Relaxed structures from a DFT study of an adlayer of atomic H on Co/Si-terminated CoSi(100)

They can include metastable forms and reference structures, such as a clean host or a free molecule. Learned potentials proposed many of the starting structures, and made any amorphous part.

A slab (Co48H15Si48), relaxed in rev-vdW-DF2 with the first 48 atoms held:
111
Lattice="12.4992 0 0 -3.1248 9.3744 0 0 0 22.5" pbc="T T F"
Co 0 2.219 6
Co 6.25 2.219 6
Co 3.125 5.344 6
Co 9.374 5.344 6
Co 0 8.469 6
Co 6.25 8.469 6
Si 0.983 0 6.055
Si 7.232 0 6.055
Si 4.107 3.125 6.055
Si 10.357 3.125 6.055
Si 0.983 6.25 6.055
Si 7.232 6.25 6.055
Si 4.687 0.58 6.874
Si 10.937 0.58 6.874
Co 2.468 1.562 6.929
Co 8.718 1.562 6.929
Si 1.562 3.704 6.874
Si 7.812 3.704 6.874
Co -0.657 4.687 6.929
Co 5.593 4.687 6.929
Si -1.562 6.829 6.874
Si 4.687 6.829 6.874
Co 2.468 7.812 6.929
Co 8.718 7.812 6.929
Co 4.687 2.468 8.21
Co 10.937 2.468 8.21
Co 1.562 5.593 8.21
Co 7.812 5.593 8.21
Co -1.562 8.718 8.21
Co 4.687 8.718 8.21
Si 0.58 1.562 8.264
Si 6.829 1.562 8.264
Si 3.704 4.687 8.264
Si 9.954 4.687 8.264
Si 0.58 7.812 8.264
Si 6.829 7.812 8.264
Co 5.344 0 9.139
Co 11.594 0 9.139
Si 3.125 0.983 9.084
Si 9.374 0.983 9.084
Co 2.219 3.125 9.139
Co 8.469 3.125 9.139
Si 0 4.107 9.084
Si 6.25 4.107 9.084
Co -0.906 6.25 9.139
Co 5.344 6.25 9.139
Si 3.125 7.232 9.084
Si 9.374 7.232 9.084
Co -0.001 2.217 10.431
Co 6.253 2.209 10.419
Co 3.124 5.342 10.431
Co 9.378 5.334 10.419
Co 0.003 8.459 10.419
Co 6.249 8.467 10.431
Si 0.984 0.003 10.464
Si 7.241 0.008 10.502
Si 4.109 3.128 10.464
Si 10.365 3.133 10.502
Si 0.991 6.258 10.502
Si 7.234 6.253 10.464
Si 4.693 0.567 11.278
Si 10.933 0.563 11.307
Co 2.476 1.552 11.324
Si 1.559 3.688 11.307
Si 7.818 3.692 11.278
Co 5.601 4.676 11.324
Si -1.556 6.817 11.278
Si 4.684 6.813 11.307
Co 8.725 7.801 11.324
Co 8.743 1.563 11.386
Co -0.631 4.688 11.386
Co 2.494 7.812 11.386
Co 4.68 2.467 12.572
Co 7.805 5.592 12.573
Co -1.569 8.717 12.573
Co 11.018 2.463 12.668
Co 1.644 5.588 12.667
Co 4.768 8.713 12.668
Si 0.602 1.462 12.759
Si 6.795 1.554 12.78
Si 3.727 4.587 12.759
Si 9.919 4.678 12.78
Si 6.852 7.712 12.759
Si 0.545 7.803 12.78
Si 3.181 0.886 13.468
Si 9.443 0.957 13.55
Co 2.164 2.994 13.532
Co 8.424 3.094 13.503
Si 6.306 4.011 13.468
Si 0.069 4.082 13.55
Co 5.289 6.118 13.532
Co -0.95 6.219 13.503
Si 9.43 7.136 13.468
Si 3.193 7.207 13.55
Co 8.414 9.243 13.532
Co 2.174 9.344 13.503
H 11.383 2.936 14.137
H 2.007 6.06 14.137
H 5.133 9.185 14.137
H 10.645 0.332 14.715
H 5.434 0.825 14.709
H 2.593 1.956 14.682
H 8.686 2.014 14.674
H 1.271 3.458 14.715
H 8.56 3.949 14.709
H -0.689 5.139 14.674
H 5.718 5.08 14.682
H 4.395 6.582 14.715
H -0.809 7.074 14.708
H 8.843 8.205 14.682
H 2.437 8.264 14.674

A slab (Co48H15Si48), relaxed in rev-vdW-DF2 with the first 48 atoms held:
111
Lattice="12.4992 0 0 -3.1248 9.3744 0 0 0 22.5" pbc="T T F"
Co 0 2.219 6
Co 6.25 2.219 6
Co 3.125 5.344 6
Co 9.374 5.344 6
Co 0 8.469 6
Co 6.25 8.469 6
Si 0.983 0 6.055
Si 7.232 0 6.055
Si 4.107 3.125 6.055
Si 10.357 3.125 6.055
Si 0.983 6.25 6.055
Si 7.232 6.25 6.055
Si 4.687 0.58 6.874
Si 10.937 0.58 6.874
Co 2.468 1.562 6.929
Co 8.718 1.562 6.929
Si 1.562 3.704 6.874
Si 7.812 3.704 6.874
Co -0.657 4.687 6.929
Co 5.593 4.687 6.929
Si -1.562 6.829 6.874
Si 4.687 6.829 6.874
Co 2.468 7.812 6.929
Co 8.718 7.812 6.929
Co 4.687 2.468 8.21
Co 10.937 2.468 8.21
Co 1.562 5.593 8.21
Co 7.812 5.593 8.21
Co -1.562 8.718 8.21
Co 4.687 8.718 8.21
Si 0.58 1.562 8.264
Si 6.829 1.562 8.264
Si 3.704 4.687 8.264
Si 9.954 4.687 8.264
Si 0.58 7.812 8.264
Si 6.829 7.812 8.264
Co 5.344 0 9.139
Co 11.594 0 9.139
Si 3.125 0.983 9.084
Si 9.374 0.983 9.084
Co 2.219 3.125 9.139
Co 8.469 3.125 9.139
Si 0 4.107 9.084
Si 6.25 4.107 9.084
Co -0.906 6.25 9.139
Co 5.344 6.25 9.139
Si 3.125 7.232 9.084
Si 9.374 7.232 9.084
Co -0.001 2.217 10.431
Co 6.253 2.209 10.419
Co 3.124 5.342 10.431
Co 9.378 5.334 10.419
Co 0.003 8.459 10.419
Co 6.249 8.467 10.431
Si 0.984 0.003 10.464
Si 7.241 0.008 10.502
Si 4.109 3.128 10.464
Si 10.366 3.133 10.502
Si 0.991 6.258 10.502
Si 7.234 6.252 10.464
Si 4.693 0.567 11.277
Si 10.933 0.563 11.307
Co 2.476 1.551 11.325
Si 1.559 3.688 11.307
Si 7.818 3.692 11.278
Co 5.6 4.676 11.325
Si -1.556 6.817 11.278
Si 4.684 6.813 11.307
Co 8.725 7.801 11.325
Co 8.743 1.563 11.386
Co -0.631 4.688 11.386
Co 2.494 7.812 11.386
Co 4.68 2.467 12.573
Co 7.805 5.592 12.573
Co -1.569 8.717 12.573
Co 11.018 2.463 12.668
Co 1.643 5.588 12.667
Co 4.768 8.713 12.668
Si 0.602 1.462 12.76
Si 6.795 1.553 12.78
Si 3.726 4.586 12.76
Si 9.92 4.678 12.78
Si 6.851 7.711 12.76
Si 0.546 7.802 12.78
Si 3.181 0.885 13.468
Si 9.443 0.956 13.549
Co 2.164 2.993 13.532
Co 8.423 3.094 13.503
Si 6.305 4.01 13.468
Si 0.068 4.081 13.55
Co 5.288 6.118 13.531
Co -0.951 6.218 13.503
Si 9.43 7.135 13.468
Si 3.193 7.206 13.549
Co 8.413 9.242 13.532
Co 2.174 9.343 13.503
H 11.38 2.936 14.137
H 2.005 6.061 14.136
H 5.13 9.187 14.136
H 10.65 0.334 14.717
H 5.428 0.821 14.712
H 2.591 1.954 14.682
H 8.688 2.014 14.672
H 1.275 3.458 14.717
H 8.553 3.946 14.712
H -0.686 5.138 14.672
H 5.717 5.08 14.681
H 4.4 6.584 14.717
H -0.821 7.071 14.712
H 8.842 8.205 14.682
H 2.439 8.263 14.672

A slab (Co48H18Si48), relaxed in rev-vdW-DF2 with the first 48 atoms held:
114
Lattice="12.4992 0 0 -3.1248 9.3744 0 0 0 22.5" pbc="T T F"
Co 0 2.219 6
Co 6.25 2.219 6
Co 3.125 5.344 6
Co 9.374 5.344 6
Co 0 8.469 6
Co 6.25 8.469 6
Si 0.983 0 6.055
Si 7.232 0 6.055
Si 4.107 3.125 6.055
Si 10.357 3.125 6.055
Si 0.983 6.25 6.055
Si 7.232 6.25 6.055
Si 4.687 0.58 6.874
Si 10.937 0.58 6.874
Co 2.468 1.562 6.929
Co 8.718 1.562 6.929
Si 1.562 3.704 6.874
Si 7.812 3.704 6.874
Co -0.657 4.687 6.929
Co 5.593 4.687 6.929
Si -1.562 6.829 6.874
Si 4.687 6.829 6.874
Co 2.468 7.812 6.929
Co 8.718 7.812 6.929
Co 4.687 2.468 8.21
Co 10.937 2.468 8.21
Co 1.562 5.593 8.21
Co 7.812 5.593 8.21
Co -1.562 8.718 8.21
Co 4.687 8.718 8.21
Si 0.58 1.562 8.264
Si 6.829 1.562 8.264
Si 3.704 4.687 8.264
Si 9.954 4.687 8.264
Si 0.58 7.812 8.264
Si 6.829 7.812 8.264
Co 5.344 0 9.139
Co 11.594 0 9.139
Si 3.125 0.983 9.084
Si 9.374 0.983 9.084
Co 2.219 3.125 9.139
Co 8.469 3.125 9.139
Si 0 4.107 9.084
Si 6.25 4.107 9.084
Co -0.906 6.25 9.139
Co 5.344 6.25 9.139
Si 3.125 7.232 9.084
Si 9.374 7.232 9.084
Co -0.01 2.206 10.427
Co 6.24 2.206 10.427
Co 3.115 5.331 10.427
Co 9.365 5.331 10.427
Co -0.01 8.456 10.427
Co 6.24 8.456 10.427
Si 0.987 0.004 10.478
Si 7.237 0.004 10.478
Si 4.112 3.129 10.478
Si 10.361 3.129 10.478
Si 0.987 6.254 10.478
Si 7.237 6.254 10.478
Si 4.679 0.563 11.292
Si 10.928 0.563 11.291
Si 1.554 3.688 11.292
Si 7.803 3.688 11.292
Si -1.571 6.812 11.292
Si 4.679 6.812 11.292
Co 2.5 1.552 11.355
Co 8.749 1.553 11.354
Co -0.625 4.677 11.354
Co 5.624 4.677 11.354
Co 2.5 7.802 11.354
Co 8.749 7.802 11.354
Si 0.558 1.49 12.713
Si 6.807 1.49 12.713
Co 4.71 2.472 12.653
Co 10.96 2.471 12.653
Si 3.683 4.614 12.713
Si 9.932 4.614 12.713
Co 1.586 5.596 12.653
Co 7.835 5.596 12.653
Si 0.558 7.739 12.713
Si 6.808 7.739 12.713
Co -1.539 8.721 12.653
Co 4.71 8.721 12.653
Si 3.169 0.92 13.534
Si 9.418 0.92 13.534
Co 2.117 3.02 13.493
Co 8.366 3.02 13.493
Si 0.044 4.045 13.534
Si 6.293 4.045 13.534
Co -1.008 6.144 13.493
Co 5.242 6.144 13.493
Si 3.169 7.169 13.534
Si 9.418 7.17 13.534
Co 2.117 9.269 13.493
Co 8.367 9.27 13.493
H 5.095 2.93 14.13
H 11.348 2.93 14.13
H 1.973 6.055 14.13
H 8.222 6.056 14.13
H -1.153 9.18 14.13
H 5.097 9.181 14.13
H 4.435 0.385 14.708
H 10.685 0.386 14.708
H 2.504 1.967 14.671
H 8.754 1.967 14.671
H 1.31 3.51 14.708
H 7.559 3.51 14.708
H -0.621 5.092 14.671
H 5.63 5.092 14.671
H -1.816 6.634 14.708
H 4.434 6.635 14.707
H 2.504 8.217 14.671
H 8.753 8.217 14.671

A slab (Co48H18Si48), relaxed in rev-vdW-DF2 with the first 48 atoms held:
114
Lattice="12.4992 0 0 -3.1248 9.3744 0 0 0 22.5" pbc="T T F"
Co 0 2.219 6
Co 6.25 2.219 6
Co 3.125 5.344 6
Co 9.374 5.344 6
Co 0 8.469 6
Co 6.25 8.469 6
Si 0.983 0 6.055
Si 7.232 0 6.055
Si 4.107 3.125 6.055
Si 10.357 3.125 6.055
Si 0.983 6.25 6.055
Si 7.232 6.25 6.055
Si 4.687 0.58 6.874
Si 10.937 0.58 6.874
Co 2.468 1.562 6.929
Co 8.718 1.562 6.929
Si 1.562 3.704 6.874
Si 7.812 3.704 6.874
Co -0.657 4.687 6.929
Co 5.593 4.687 6.929
Si -1.562 6.829 6.874
Si 4.687 6.829 6.874
Co 2.468 7.812 6.929
Co 8.718 7.812 6.929
Co 4.687 2.468 8.21
Co 10.937 2.468 8.21
Co 1.562 5.593 8.21
Co 7.812 5.593 8.21
Co -1.562 8.718 8.21
Co 4.687 8.718 8.21
Si 0.58 1.562 8.264
Si 6.829 1.562 8.264
Si 3.704 4.687 8.264
Si 9.954 4.687 8.264
Si 0.58 7.812 8.264
Si 6.829 7.812 8.264
Co 5.344 0 9.139
Co 11.594 0 9.139
Si 3.125 0.983 9.084
Si 9.374 0.983 9.084
Co 2.219 3.125 9.139
Co 8.469 3.125 9.139
Si 0 4.107 9.084
Si 6.25 4.107 9.084
Co -0.906 6.25 9.139
Co 5.344 6.25 9.139
Si 3.125 7.232 9.084
Si 9.374 7.232 9.084
Co -0.002 2.208 10.422
Co 6.252 2.212 10.414
Co 3.12 5.344 10.433
Co 9.38 5.335 10.415
Co -0.013 8.447 10.428
Co 6.238 8.461 10.44
Si 7.236 0.019 10.48
Si 4.112 3.141 10.466
Si 10.367 3.131 10.481
Si 0.991 6.25 10.483
Si 7.242 6.259 10.483
Si -2.145 9.367 10.48
Si 4.678 0.563 11.273
Si 10.928 0.567 11.289
Co 2.478 1.544 11.334
Si 1.568 3.684 11.293
Si 7.808 3.699 11.272
Co 5.605 4.708 11.35
Si -1.568 6.807 11.296
Si 4.683 6.822 11.305
Co 8.732 1.576 11.37
Co -0.604 4.673 11.352
Co 2.496 7.803 11.365
Co 8.736 7.797 11.374
Co 4.685 2.469 12.562
Co 10.993 2.464 12.644
Co 7.863 5.554 12.622
Co 4.674 8.735 12.639
Si 0.577 1.49 12.728
Si 9.962 4.612 12.713
Co 1.626 5.586 12.662
Si 0.564 7.743 12.728
Co -1.539 8.716 12.662
Si 6.774 1.548 12.761
Si 3.728 4.59 12.761
Si 6.805 7.75 12.763
Si 3.181 0.919 13.502
Si 9.414 0.946 13.518
Co 2.154 3.006 13.497
Co 8.415 3.076 13.495
Si 0.071 4.037 13.531
Si 6.296 3.99 13.474
Co -0.988 6.136 13.486
Si 3.155 7.189 13.543
Si 9.43 7.175 13.548
Co 2.116 9.299 13.49
Co 8.357 9.278 13.492
Co 5.317 6.181 13.585
H 11.364 2.925 14.122
H 1.979 6.041 14.137
H 8.303 6.071 14.108
H -1.151 9.18 14.13
H 5.096 9.231 14.11
H 6.257 7.117 14.387
H 10.697 0.422 14.71
H 4.601 0.543 14.716
H 2.554 1.984 14.669
H 8.675 2.013 14.655
H 1.341 3.495 14.706
H 5.652 5.018 14.664
H -0.598 5.088 14.667
H 4.317 6.549 14.709
H -1.792 6.62 14.705
H 2.462 8.239 14.668
H 8.753 8.235 14.675
H 8.498 3.845 14.761

A slab (Co48H18Si48), relaxed in rev-vdW-DF2 with the first 48 atoms held:
114
Lattice="12.4992 0 0 -3.1248 9.3744 0 0 0 22.5" pbc="T T F"
Co 0 2.219 6
Co 6.25 2.219 6
Co 3.125 5.344 6
Co 9.374 5.344 6
Co 0 8.469 6
Co 6.25 8.469 6
Si 0.983 0 6.055
Si 7.232 0 6.055
Si 4.107 3.125 6.055
Si 10.357 3.125 6.055
Si 0.983 6.25 6.055
Si 7.232 6.25 6.055
Si 4.687 0.58 6.874
Si 10.937 0.58 6.874
Co 2.468 1.562 6.929
Co 8.718 1.562 6.929
Si 1.562 3.704 6.874
Si 7.812 3.704 6.874
Co -0.657 4.687 6.929
Co 5.593 4.687 6.929
Si -1.562 6.829 6.874
Si 4.687 6.829 6.874
Co 2.468 7.812 6.929
Co 8.718 7.812 6.929
Co 4.687 2.468 8.21
Co 10.937 2.468 8.21
Co 1.562 5.593 8.21
Co 7.812 5.593 8.21
Co -1.562 8.718 8.21
Co 4.687 8.718 8.21
Si 0.58 1.562 8.264
Si 6.829 1.562 8.264
Si 3.704 4.687 8.264
Si 9.954 4.687 8.264
Si 0.58 7.812 8.264
Si 6.829 7.812 8.264
Co 5.344 0 9.139
Co 11.594 0 9.139
Si 3.125 0.983 9.084
Si 9.374 0.983 9.084
Co 2.219 3.125 9.139
Co 8.469 3.125 9.139
Si 0 4.107 9.084
Si 6.25 4.107 9.084
Co -0.906 6.25 9.139
Co 5.344 6.25 9.139
Si 3.125 7.232 9.084
Si 9.374 7.232 9.084
Co -0.009 2.206 10.427
Co 6.24 2.206 10.427
Co 3.115 5.331 10.427
Co 9.365 5.331 10.427
Co -0.01 8.456 10.427
Co 6.24 8.456 10.427
Si 0.987 0.004 10.478
Si 7.237 0.004 10.478
Si 4.112 3.129 10.478
Si 10.361 3.129 10.478
Si 0.987 6.254 10.478
Si 7.237 6.254 10.478
Si 4.679 0.563 11.292
Si 10.928 0.563 11.291
Si 1.554 3.688 11.292
Si 7.803 3.688 11.292
Si -1.571 6.812 11.292
Si 4.679 6.812 11.292
Co 2.499 1.552 11.355
Co 8.749 1.552 11.354
Co -0.625 4.677 11.354
Co 5.624 4.677 11.354
Co 2.499 7.802 11.355
Co 8.749 7.802 11.354
Si 0.558 1.49 12.713
Si 6.807 1.49 12.713
Co 4.71 2.472 12.653
Co 10.961 2.471 12.653
Si 3.682 4.614 12.712
Si 9.932 4.614 12.713
Co 1.585 5.596 12.653
Co 7.835 5.596 12.653
Si 0.558 7.739 12.713
Si 6.807 7.739 12.713
Co -1.539 8.721 12.653
Co 4.71 8.721 12.653
Si 3.168 0.92 13.534
Si 9.418 0.92 13.534
Co 2.117 3.02 13.494
Co 8.367 3.02 13.493
Si 0.044 4.045 13.534
Si 6.293 4.045 13.534
Co -1.008 6.144 13.494
Co 5.241 6.144 13.493
Si 3.168 7.17 13.534
Si 9.418 7.17 13.534
Co 2.117 9.27 13.494
Co 8.366 9.27 13.493
H 5.096 2.93 14.13
H 11.347 2.93 14.13
H 1.972 6.055 14.13
H 8.222 6.055 14.13
H -1.153 9.179 14.13
H 5.096 9.18 14.13
H 4.434 0.386 14.709
H 10.685 0.387 14.708
H 2.503 1.967 14.672
H 8.754 1.968 14.671
H 1.309 3.51 14.708
H 7.558 3.509 14.707
H -0.622 5.092 14.671
H 5.629 5.092 14.671
H -1.815 6.635 14.708
H 4.434 6.635 14.707
H 2.504 8.216 14.671
H 8.752 8.217 14.67

A slab (Co48H21Si48), relaxed in rev-vdW-DF2 with the first 48 atoms held:
117
Lattice="12.4992 0 0 -3.1248 9.3744 0 0 0 22.5" pbc="T T F"
Co 0 2.219 6
Co 6.25 2.219 6
Co 3.125 5.344 6
Co 9.374 5.344 6
Co 0 8.469 6
Co 6.25 8.469 6
Si 0.983 0 6.055
Si 7.232 0 6.055
Si 4.107 3.125 6.055
Si 10.357 3.125 6.055
Si 0.983 6.25 6.055
Si 7.232 6.25 6.055
Si 4.687 0.58 6.874
Si 10.937 0.58 6.874
Co 2.468 1.562 6.929
Co 8.718 1.562 6.929
Si 1.562 3.704 6.874
Si 7.812 3.704 6.874
Co -0.657 4.687 6.929
Co 5.593 4.687 6.929
Si -1.562 6.829 6.874
Si 4.687 6.829 6.874
Co 2.468 7.812 6.929
Co 8.718 7.812 6.929
Co 4.687 2.468 8.21
Co 10.937 2.468 8.21
Co 1.562 5.593 8.21
Co 7.812 5.593 8.21
Co -1.562 8.718 8.21
Co 4.687 8.718 8.21
Si 0.58 1.562 8.264
Si 6.829 1.562 8.264
Si 3.704 4.687 8.264
Si 9.954 4.687 8.264
Si 0.58 7.812 8.264
Si 6.829 7.812 8.264
Co 5.344 0 9.139
Co 11.594 0 9.139
Si 3.125 0.983 9.084
Si 9.374 0.983 9.084
Co 2.219 3.125 9.139
Co 8.469 3.125 9.139
Si 0 4.107 9.084
Si 6.25 4.107 9.084
Co -0.906 6.25 9.139
Co 5.344 6.25 9.139
Si 3.125 7.232 9.084
Si 9.374 7.232 9.084
Co -0.003 2.213 10.436
Co 6.249 2.21 10.412
Co 3.122 5.338 10.436
Co 9.374 5.335 10.412
Co -0.001 8.46 10.412
Co 6.246 8.463 10.436
Si 0.987 0.014 10.48
Si 7.244 0.015 10.472
Si 4.112 3.138 10.48
Si 10.369 3.14 10.473
Si 0.995 6.265 10.473
Si 7.237 6.263 10.48
Si 4.677 0.57 11.263
Si 10.941 0.568 11.292
Si 1.567 3.693 11.291
Si 7.802 3.695 11.263
Si -1.572 6.82 11.263
Si 4.692 6.818 11.291
Co 2.468 1.566 11.381
Co 8.754 1.57 11.352
Co -0.62 4.694 11.352
Co 5.593 4.691 11.381
Co 2.505 7.819 11.352
Co 8.717 7.816 11.381
Co 4.726 2.431 12.608
Co 10.96 2.461 12.624
Co 1.585 5.585 12.624
Co 7.851 5.555 12.608
Co -1.524 8.68 12.608
Co 4.71 8.71 12.624
Si 6.828 1.512 12.715
Si 9.953 4.637 12.715
Si 0.578 7.762 12.716
Si 0.576 1.494 12.759
Si 3.701 4.618 12.759
Si 6.826 7.743 12.759
Si 3.202 0.882 13.518
Si 9.398 0.952 13.522
Co 8.42 3.066 13.474
Si 6.326 4.006 13.518
Si 0.024 4.076 13.521
Co -0.954 6.191 13.474
Si 9.451 7.131 13.518
Si 3.148 7.201 13.522
Co 2.171 9.316 13.474
Co 2.171 3.057 13.586
Co 5.296 6.182 13.586
Co 8.42 9.307 13.586
H 5.132 2.928 14.079
H 11.37 2.974 14.1
H 1.996 6.099 14.1
H 8.257 6.052 14.079
H -1.117 9.178 14.08
H 5.12 9.223 14.1
H 0.005 0.882 14.363
H 3.129 4.008 14.363
H 6.253 7.132 14.364
H 8.594 2.026 14.646
H -0.779 5.151 14.646
H 2.341 8.276 14.646
H 10.56 0.306 14.715
H 5.403 0.695 14.746
H 2.529 1.924 14.68
H 1.186 3.43 14.715
H 8.517 3.82 14.747
H 5.655 5.049 14.68
H 4.31 6.555 14.714
H -0.859 6.944 14.747
H 8.779 8.174 14.68

A slab (Co48H21Si48), relaxed in rev-vdW-DF2 with the first 48 atoms held:
117
Lattice="12.4992 0 0 -3.1248 9.3744 0 0 0 22.5" pbc="T T F"
Co 0 2.219 6
Co 6.25 2.219 6
Co 3.125 5.344 6
Co 9.374 5.344 6
Co 0 8.469 6
Co 6.25 8.469 6
Si 0.983 0 6.055
Si 7.232 0 6.055
Si 4.107 3.125 6.055
Si 10.357 3.125 6.055
Si 0.983 6.25 6.055
Si 7.232 6.25 6.055
Si 4.687 0.58 6.874
Si 10.937 0.58 6.874
Co 2.468 1.562 6.929
Co 8.718 1.562 6.929
Si 1.562 3.704 6.874
Si 7.812 3.704 6.874
Co -0.657 4.687 6.929
Co 5.593 4.687 6.929
Si -1.562 6.829 6.874
Si 4.687 6.829 6.874
Co 2.468 7.812 6.929
Co 8.718 7.812 6.929
Co 4.687 2.468 8.21
Co 10.937 2.468 8.21
Co 1.562 5.593 8.21
Co 7.812 5.593 8.21
Co -1.562 8.718 8.21
Co 4.687 8.718 8.21
Si 0.58 1.562 8.264
Si 6.829 1.562 8.264
Si 3.704 4.687 8.264
Si 9.954 4.687 8.264
Si 0.58 7.812 8.264
Si 6.829 7.812 8.264
Co 5.344 0 9.139
Co 11.594 0 9.139
Si 3.125 0.983 9.084
Si 9.374 0.983 9.084
Co 2.219 3.125 9.139
Co 8.469 3.125 9.139
Si 0 4.107 9.084
Si 6.25 4.107 9.084
Co -0.906 6.25 9.139
Co 5.344 6.25 9.139
Si 3.125 7.232 9.084
Si 9.374 7.232 9.084
Co -0.007 2.205 10.432
Co 6.239 2.205 10.423
Co 3.129 5.34 10.418
Co 9.379 5.34 10.415
Co 0.002 8.456 10.423
Co 6.239 8.462 10.438
Si 0.99 0.008 10.476
Si 7.234 0.009 10.471
Si 4.113 3.139 10.48
Si 10.365 3.144 10.469
Si 0.997 6.257 10.477
Si 7.24 6.263 10.479
Si 4.678 0.573 11.284
Si 10.932 0.578 11.285
Co 8.744 1.562 11.347
Si 1.558 3.692 11.275
Si 7.801 3.694 11.27
Si -1.569 6.819 11.279
Si 4.682 6.819 11.293
Co 2.488 1.555 11.359
Co -0.628 4.707 11.358
Co 5.618 4.703 11.361
Co 2.493 7.801 11.366
Co 8.715 7.822 11.379
Co 4.714 2.477 12.65
Co 10.929 2.467 12.625
Co 1.635 5.569 12.627
Co 7.889 5.573 12.621
Co -1.542 8.681 12.607
Co 4.687 8.721 12.631
Si 0.556 1.496 12.747
Si 6.804 1.502 12.711
Si 3.71 4.621 12.722
Si 9.957 4.621 12.701
Si 0.57 7.748 12.742
Si 6.812 7.759 12.742
Si 3.169 0.926 13.528
Si 9.38 0.941 13.527
Co 2.113 3.026 13.479
Co 8.367 3.039 13.478
Si 0.059 4.028 13.502
Si 6.311 4.045 13.508
Si 3.153 7.189 13.544
Si 9.411 7.168 13.524
Co 2.115 9.283 13.484
Co -0.941 6.188 13.568
Co 5.311 6.197 13.571
Co 8.407 9.316 13.582
H 5.106 2.949 14.119
H 11.347 2.967 14.097
H 2.034 6.045 14.116
H 8.271 6.031 14.105
H -1.088 9.201 14.096
H 5.089 9.217 14.114
H -0.022 0.879 14.368
H 0.005 7.123 14.361
H 6.264 7.145 14.354
H 10.556 0.319 14.712
H 4.487 0.437 14.708
H 2.514 1.994 14.662
H 8.739 2.006 14.665
H 1.386 3.566 14.712
H 7.597 3.552 14.702
H -0.608 5.069 14.666
H 5.651 5.082 14.676
H -1.921 6.544 14.707
H 4.33 6.556 14.707
H 2.497 8.249 14.677
H 8.739 8.199 14.69

A slab (Co48H21Si48), relaxed in rev-vdW-DF2 with the first 48 atoms held:
117
Lattice="12.4992 0 0 -3.1248 9.3744 0 0 0 22.5" pbc="T T F"
Co 0 2.219 6
Co 6.25 2.219 6
Co 3.125 5.344 6
Co 9.374 5.344 6
Co 0 8.469 6
Co 6.25 8.469 6
Si 0.983 0 6.055
Si 7.232 0 6.055
Si 4.107 3.125 6.055
Si 10.357 3.125 6.055
Si 0.983 6.25 6.055
Si 7.232 6.25 6.055
Si 4.687 0.58 6.874
Si 10.937 0.58 6.874
Co 2.468 1.562 6.929
Co 8.718 1.562 6.929
Si 1.562 3.704 6.874
Si 7.812 3.704 6.874
Co -0.657 4.687 6.929
Co 5.593 4.687 6.929
Si -1.562 6.829 6.874
Si 4.687 6.829 6.874
Co 2.468 7.812 6.929
Co 8.718 7.812 6.929
Co 4.687 2.468 8.21
Co 10.937 2.468 8.21
Co 1.562 5.593 8.21
Co 7.812 5.593 8.21
Co -1.562 8.718 8.21
Co 4.687 8.718 8.21
Si 0.58 1.562 8.264
Si 6.829 1.562 8.264
Si 3.704 4.687 8.264
Si 9.954 4.687 8.264
Si 0.58 7.812 8.264
Si 6.829 7.812 8.264
Co 5.344 0 9.139
Co 11.594 0 9.139
Si 3.125 0.983 9.084
Si 9.374 0.983 9.084
Co 2.219 3.125 9.139
Co 8.469 3.125 9.139
Si 0 4.107 9.084
Si 6.25 4.107 9.084
Co -0.906 6.25 9.139
Co 5.344 6.25 9.139
Si 3.125 7.232 9.084
Si 9.374 7.232 9.084
Co 0.006 2.217 10.42
Co 6.257 2.214 10.413
Co 3.116 5.34 10.438
Co 9.373 5.33 10.424
Co -0.012 8.458 10.425
Co 6.246 8.454 10.429
Si 0.986 0.018 10.476
Si 7.244 0.018 10.471
Si 4.116 3.14 10.479
Si 10.372 3.133 10.482
Si 0.985 6.263 10.477
Si 7.239 6.255 10.471
Si 4.679 0.576 11.262
Si 10.938 0.564 11.278
Si 1.56 3.691 11.295
Si 7.808 3.687 11.278
Si -1.57 6.824 11.273
Si 4.685 6.825 11.283
Co 2.494 1.576 11.363
Co 8.753 1.577 11.358
Co -0.639 4.683 11.374
Co 5.587 4.695 11.38
Co 2.49 7.824 11.354
Co 8.734 7.799 11.357
Co 4.76 2.441 12.614
Co 11.015 2.442 12.628
Co 7.818 5.547 12.597
Co 1.574 5.592 12.626
Co -1.56 8.714 12.634
Co 4.699 8.706 12.62
Si 0.593 1.492 12.726
Si 6.842 1.493 12.701
Si 3.689 4.633 12.746
Si 0.558 7.768 12.727
Si 9.942 4.64 12.758
Si 6.817 7.738 12.75
Si 3.197 0.892 13.505
Si 9.448 0.9 13.504
Si 6.289 4.043 13.526
Si 0.034 4.075 13.538
Co -0.976 6.19 13.482
Si 9.428 7.139 13.521
Si 3.134 7.205 13.519
Co 2.156 9.322 13.481
Co 8.375 9.264 13.483
Co 2.191 3.065 13.572
Co 8.434 3.056 13.568
Co 5.286 6.192 13.583
H 5.154 2.936 14.096
H 11.421 2.932 14.113
H 8.254 6.048 14.079
H 1.982 6.102 14.103
H -1.19 9.213 14.093
H 5.12 9.213 14.091
H 3.146 4.014 14.355
H 9.387 3.991 14.357
H 6.23 7.13 14.373
H 2.365 8.279 14.649
H 10.766 0.424 14.715
H 2.544 1.935 14.67
H 8.768 1.939 14.667
H 1.201 3.429 14.705
H 7.46 3.413 14.71
H -0.735 5.146 14.656
H 5.615 5.08 14.692
H 4.298 6.571 14.707
H 8.771 8.203 14.654
H 5.309 0.683 14.768
H -1.05 6.927 14.767
